Relaxed structures: Im-3m Na(110) on I4/mmm ZrH2(112)

12 cells of Na(110) on 9 of ZrH2(112), with [1-12] along [3-51]; the film is strained by +2.7% and −2.5% in the plane and −0.5% along its normal. The learned potential PET-MAD placed the film on the substrate, for up to three pairs of terminations. DFT then relaxed up to 6 Å on each side of the interface, with the rest of the substrate held and the rest of the film rigid, and the same atoms of each slab alone.

The interface (H126Na48Zr63), relaxed in r2SCAN+rVV10:
237
Lattice="3.33 9.9221 0 -13.3201 4.9611 0 0 0 34.56" pbc="T T F"
H -0.812 1.185 6.599
H -7.47 3.775 6.597
H -4.14 3.775 6.597
H -0.81 3.775 6.597
H -10.802 6.146 6.599
H -7.472 6.146 6.599
H -4.142 6.146 6.599
H -0.812 6.146 6.599
H -10.8 8.736 6.597
H -7.47 8.736 6.597
H -4.14 8.736 6.597
H -0.81 8.736 6.597
H 2.52 8.736 6.597
H -10.802 11.107 6.599
H -7.472 11.107 6.599
H -4.142 11.107 6.599
H -0.812 11.107 6.599
H -7.47 13.697 6.597
Zr -12.453 4.96 7.002
Zr -9.123 4.96 7.002
Zr -5.793 4.96 7.002
Zr -2.462 4.96 7.002
Zr 0.868 4.96 7.002
Zr -9.123 9.921 7.002
Zr -5.793 9.921 7.002
Zr -2.462 9.921 7.002
Zr 0.868 9.921 7.002
Zr -4.209 2.48 8.297
Zr -0.879 2.48 8.297
Zr -10.869 7.441 8.297
Zr -7.539 7.441 8.297
Zr -4.209 7.441 8.297
Zr -0.879 7.441 8.297
Zr 2.451 7.441 8.297
Zr -7.539 12.402 8.297
Zr -4.209 12.402 8.297
H -2.54 1.294 8.435
H -9.2 3.667 8.433
H -5.87 3.667 8.433
H -2.54 3.667 8.433
H 0.79 3.667 8.433
H -12.53 6.255 8.435
H -9.2 6.255 8.435
H -5.87 6.255 8.435
H -2.54 6.255 8.435
H 0.79 6.255 8.435
H -9.2 8.628 8.433
H -5.87 8.628 8.433
H -2.54 8.628 8.433
H 0.79 8.628 8.433
H -9.2 11.216 8.435
H -5.87 11.216 8.435
H -2.54 11.216 8.435
H -9.2 13.589 8.433
H -0.993 1.263 10.032
H -7.654 3.698 10.032
H -4.323 3.698 10.032
H -0.993 3.698 10.032
H -10.983 6.224 10.032
H -7.653 6.224 10.032
H -4.323 6.224 10.032
H -0.993 6.224 10.032
H -10.984 8.659 10.032
H -7.654 8.659 10.032
H -4.324 8.659 10.032
H -0.993 8.659 10.032
H 2.337 8.659 10.032
H -10.983 11.185 10.032
H -7.653 11.185 10.032
H -4.323 11.185 10.032
H -0.993 11.185 10.032
H -7.654 13.62 10.032
Zr -12.644 4.961 10.055
Zr -9.314 4.961 10.055
Zr -5.984 4.961 10.055
Zr -2.654 4.961 10.055
Zr 0.676 4.961 10.055
Zr -9.314 9.922 10.055
Zr -5.984 9.922 10.055
Zr -2.654 9.922 10.055
Zr 0.676 9.922 10.055
H -2.782 1.24 11.683
Zr -4.447 2.481 11.683
Zr -1.117 2.481 11.683
H -9.442 3.721 11.683
H -6.112 3.721 11.683
H -2.782 3.721 11.683
H 0.548 3.721 11.683
H -12.772 6.201 11.683
H -9.442 6.201 11.683
H -6.112 6.201 11.683
H -2.782 6.201 11.683
H 0.548 6.201 11.683
Zr -11.107 7.442 11.683
Zr -7.777 7.442 11.683
Zr -4.447 7.442 11.683
Zr -1.117 7.442 11.683
Zr 2.213 7.442 11.683
H -9.442 8.682 11.683
H -6.112 8.682 11.683
H -2.782 8.682 11.683
H 0.548 8.682 11.683
H -9.442 11.162 11.683
H -6.112 11.162 11.683
H -2.782 11.162 11.683
Zr -7.777 12.403 11.683
Zr -4.447 12.403 11.683
H -9.442 13.643 11.683
Zr -12.872 4.96 13.323
Zr -9.545 4.958 13.317
Zr -6.209 4.964 13.317
Zr -2.881 4.962 13.322
Zr 0.446 4.96 13.315
Zr -9.536 9.925 13.32
Zr -6.211 9.922 13.325
Zr -2.887 9.921 13.319
Zr 0.45 9.924 13.316
H -1.213 1.271 13.365
H -7.873 3.699 13.355
H -4.541 3.698 13.355
H -1.215 3.69 13.366
H -11.206 6.225 13.352
H -7.873 6.224 13.354
H -4.543 6.233 13.367
H -1.216 6.227 13.354
H -4.546 8.65 13.369
H -11.201 8.662 13.352
H -7.87 8.656 13.359
H -1.215 8.661 13.353
H 2.119 8.657 13.357
H -11.201 11.183 13.353
H -7.872 11.194 13.368
H -4.548 11.189 13.357
H -1.215 11.183 13.351
H -7.875 13.61 13.369
H -2.949 1.282 14.972
H 0.374 1.287 14.976
H -9.621 3.684 14.976
H -6.283 3.675 14.957
H -2.951 3.676 14.975
H 0.372 3.684 14.971
H -6.275 6.243 14.975
H -2.955 6.25 14.978
H -9.614 6.252 14.956
H 0.376 6.254 14.953
H -9.61 8.639 14.963
H -6.281 8.641 14.983
H 0.378 8.634 14.955
H -2.96 8.651 14.982
H -9.606 11.197 14.983
H -6.286 11.206 14.984
H -2.957 11.21 14.962
H -9.612 13.597 14.977
Zr -4.617 2.479 15.076
Zr -1.289 2.482 15.117
Zr -11.284 7.445 15.075
Zr -7.944 7.439 15.086
Zr -4.618 7.445 15.123
Zr -1.295 7.447 15.08
Zr 2.045 7.439 15.082
Zr -7.95 12.403 15.124
Zr -4.626 12.407 15.086
Zr -6.319 4.945 16.468
Zr -13.014 4.962 16.479
Zr -9.691 4.986 16.467
Zr -2.992 4.964 16.478
Zr 0.32 4.986 16.461
Zr -9.647 9.903 16.481
Zr -6.336 9.923 16.492
Zr -3.028 9.948 16.478
Zr 0.321 9.905 16.464
H -8.007 3.798 16.691
H -4.645 3.765 16.701
H -7.982 6.132 16.693
H 2.016 6.139 16.696
H -11.344 6.165 16.703
H -1.333 6.171 16.715
H -11.329 8.749 16.686
H -7.979 8.713 16.725
H 1.994 8.718 16.713
H -1.353 8.75 16.694
H -4.677 11.138 16.727
H -1.328 11.104 16.689
H -1.351 1.179 16.755
H -1.316 3.787 16.752
H -4.657 6.135 16.755
H -4.66 8.745 16.761
H -7.994 11.102 16.763
H -7.999 13.712 16.754
Na -4.622 2.389 18.647
Na -11.372 7.547 18.64
Na -7.878 7.22 18.713
Na 2.078 7.279 18.71
Na -1.404 7.626 18.709
Na -4.779 12.657 18.719
Na -1.481 0.832 19.417
Na -1.175 4.19 19.439
Na -4.571 5.772 19.428
Na -8.094 14.118 19.449
Na -4.65 9.201 19.493
Na -7.966 10.686 19.48
Na -10.722 9.666 21.622
Na -1.823 10.178 21.637
Na -6.337 4.298 21.978
Na -9.547 5.629 21.962
Na 0.423 1.88 22.211
Na -2.992 3.104 22.226
Na -0.647 6.067 22.213
Na -7.271 8.399 22.198
Na 1.457 8.848 22.203
Na -5.27 11.458 22.206
Na -3.902 7.267 22.407
Na -8.624 12.574 22.425
Na -2.381 1.04 25.124
Na -5.711 2.28 25.124
Na -9.041 3.521 25.124
Na -0.161 3.934 25.124
Na -12.371 4.761 25.124
Na -3.491 5.174 25.124
Na -6.821 6.415 25.124
Na 2.059 6.828 25.124
Na -10.151 7.655 25.124
Na -1.271 8.068 25.124
Na -4.601 9.309 25.124
Na -7.931 10.549 25.124
Na 0.394 1.871 28.065
Na -2.936 3.111 28.065
Na -6.266 4.351 28.065
Na -9.596 5.592 28.065
Na -0.716 6.005 28.065
Na -4.046 7.245 28.065
Na -7.376 8.486 28.065
Na 1.504 8.899 28.065
Na -10.706 9.726 28.065
Na -1.826 10.139 28.065
Na -5.156 11.38 28.065
Na -8.486 12.62 28.065

The strained slab of Im-3m Na(110) alone (Na48), relaxed in r2SCAN+rVV10:
48
Lattice="3.33 9.9221 0 -13.3201 4.9611 0 0 0 22.4" pbc="T T F"
Na -2.392 1.058 6.846
Na -5.715 2.299 6.823
Na -9.039 3.561 6.823
Na -0.139 3.934 6.825
Na -12.378 4.79 6.826
Na -3.471 5.149 6.836
Na -6.787 6.439 6.828
Na 2.077 6.844 6.816
Na -10.124 7.67 6.832
Na -1.262 8.056 6.829
Na -4.58 9.334 6.822
Na -7.904 10.558 6.833
Na 0.37 1.887 9.717
Na -2.968 3.116 9.724
Na -6.304 4.359 9.71
Na -9.629 5.602 9.723
Na -0.731 5.997 9.72
Na -4.048 7.257 9.707
Na -7.38 8.481 9.72
Na 1.506 8.89 9.713
Na -10.704 9.744 9.709
Na -1.825 10.145 9.711
Na -5.146 11.385 9.713
Na -8.475 12.648 9.716
Na -2.393 1.049 12.643
Na -5.723 2.289 12.643
Na -9.053 3.53 12.643
Na -0.173 3.943 12.643
Na -12.383 4.77 12.643
Na -3.503 5.183 12.643
Na -6.833 6.424 12.643
Na 2.047 6.837 12.643
Na -10.163 7.664 12.643
Na -1.283 8.077 12.643
Na -4.613 9.318 12.643
Na -7.943 10.558 12.643
Na 0.382 1.88 15.584
Na -2.948 3.12 15.584
Na -6.278 4.361 15.584
Na -9.608 5.601 15.584
Na -0.728 6.014 15.584
Na -4.058 7.255 15.584
Na -7.388 8.495 15.584
Na 1.492 8.908 15.584
Na -10.718 9.735 15.584
Na -1.838 10.149 15.584
Na -5.168 11.389 15.584
Na -8.498 12.629 15.584
